Relaxed structures: Ir2HgO6

One point defect at a time was put into Ir2HgO6: Hg-on-Ir antisite; O interstitial; Ir interstitial. The perfect cell has 27 atoms. Its lattice was held, and the atoms relaxed.

A neutral Hg-on-Ir antisite in Ir2HgO6 (P-31m), 27-atom cell, spin-polarized, relaxed in PBEsol (VASP) (doubtful):
{"group": "R32", "cell": {"a": 9.148, "c": 14.025}, "sites": [["Hg", "3b", 0, 0, 0.5], ["Hg", "9d", 0, 0.6698, 0], ["Ir", "6c", 0, 0, 0.1707], ["Ir", "9e", 0, 0.3365, 0.5], ["O", "18f", 0.0758, 0.2067, 0.2443], ["O", "18f", 0.0868, 0.2058, 0.9027], ["O", "18f", 0.087, 0.236, 0.5838]]}

A neutral O interstitial in Ir2HgO6 (P-31m), 27-atom cell, spin-polarized, relaxed in r2SCAN (VASP):
28
Lattice="5.2881 0 4.7226 -2.6441 4.5797 4.7226 -2.6441 -4.5797 4.7226" pbc="T T T"
O 3.314 0.083 3.327
O -1.68 2.965 3.327
Hg -0.04 0.04 4.688
Hg 5.1 -0.217 4.898
O -1.043 -1.698 5.899
O 2.009 0.12 5.889
O -0.995 1.854 5.889
O 1.571 -2.74 5.959
O -3.253 0.045 5.959
Ir -0.078 -2.986 7.018
Ir -2.641 -1.506 7.018
Ir 2.499 -1.41 7.042
Ir -2.565 1.513 7.042
Ir 2.622 1.626 7.004
Ir 0.002 3.138 7.004
O 0.753 -1.492 7.969
O -1.763 -0.039 7.969
O -1.728 -2.884 8.081
O 3.236 0.103 8.056
O 0.987 1.819 8.07
O -1.623 2.909 8.056
O 2.93 -2.598 8.448
O -3.809 1.293 8.448
Hg 0.028 0.157 9.479
O 1.621 -2.821 10.7
O -0.986 -1.599 10.676
O -3.348 0.048 10.7
O 1.526 2.752 10.816

A neutral O interstitial in Ir2HgO6 (P-31m), 27-atom cell, spin-polarized, relaxed in PBEsol (VASP) (doubtful):
28
Lattice="5.2816 0 4.6751 -2.6408 4.574 4.6751 -2.6408 -4.574 4.6751" pbc="T T T"
O 3.272 0.078 3.292
O -1.663 2.927 3.292
Hg -0.032 0.054 4.645
O -1.052 -1.713 5.81
O 2.045 0.109 5.818
O -1.022 1.88 5.818
O 1.574 -2.729 5.879
O -3.245 0.053 5.879
Ir -0.071 -2.966 6.942
Ir -2.627 -1.49 6.942
Ir 2.62 1.613 6.935
Ir -0.008 3.13 6.935
Ir 2.497 -1.417 6.976
Ir -2.57 1.509 6.976
O 0.762 -1.476 7.895
O -1.754 -0.023 7.895
O -1.707 -2.849 7.997
O 3.219 0.098 7.986
O 0.988 1.82 7.981
O -1.619 2.891 7.986
O 2.917 -2.599 8.38
O -3.804 1.281 8.38
Hg 0.019 0.141 9.39
Hg 2.449 4.351 9.494
O 1.619 -2.795 10.61
O -1.016 -1.651 10.569
O -3.324 0.059 10.61
O 1.532 2.762 10.732

A neutral Ir interstitial in Ir2HgO6 (P-31m), 27-atom cell, spin-polarized, relaxed in r2SCAN (VASP):
{"group": "R-3m", "cell": {"a": 9.159, "c": 14.168}, "sites": [["Hg", "3a", 0, 0, 0], ["Hg", "6c", 0, 0, 0.3011], ["Ir", "3b", 0, 0, 0.5], ["Ir", "18g", 0, 0.337, 0.5], ["O", "18h", 0.0794, 0.5397, 0.9058], ["O", "18h", 0.0826, 0.5413, 0.5761], ["O", "18h", 0.109, 0.5545, 0.2355]]}

A neutral Ir interstitial in Ir2HgO6 (P-31m), 27-atom cell, spin-polarized, relaxed in PBEsol (VASP) (doubtful):
{"group": "R-3m", "cell": {"a": 9.148, "c": 14.025}, "sites": [["Hg", "3a", 0, 0, 0], ["Hg", "6c", 0, 0, 0.3009], ["Ir", "3b", 0, 0, 0.5], ["Ir", "18g", 0, 0.3369, 0.5], ["O", "18h", 0.0795, 0.5398, 0.9059], ["O", "18h", 0.0812, 0.5406, 0.5769], ["O", "18h", 0.1085, 0.5543, 0.2348]]}
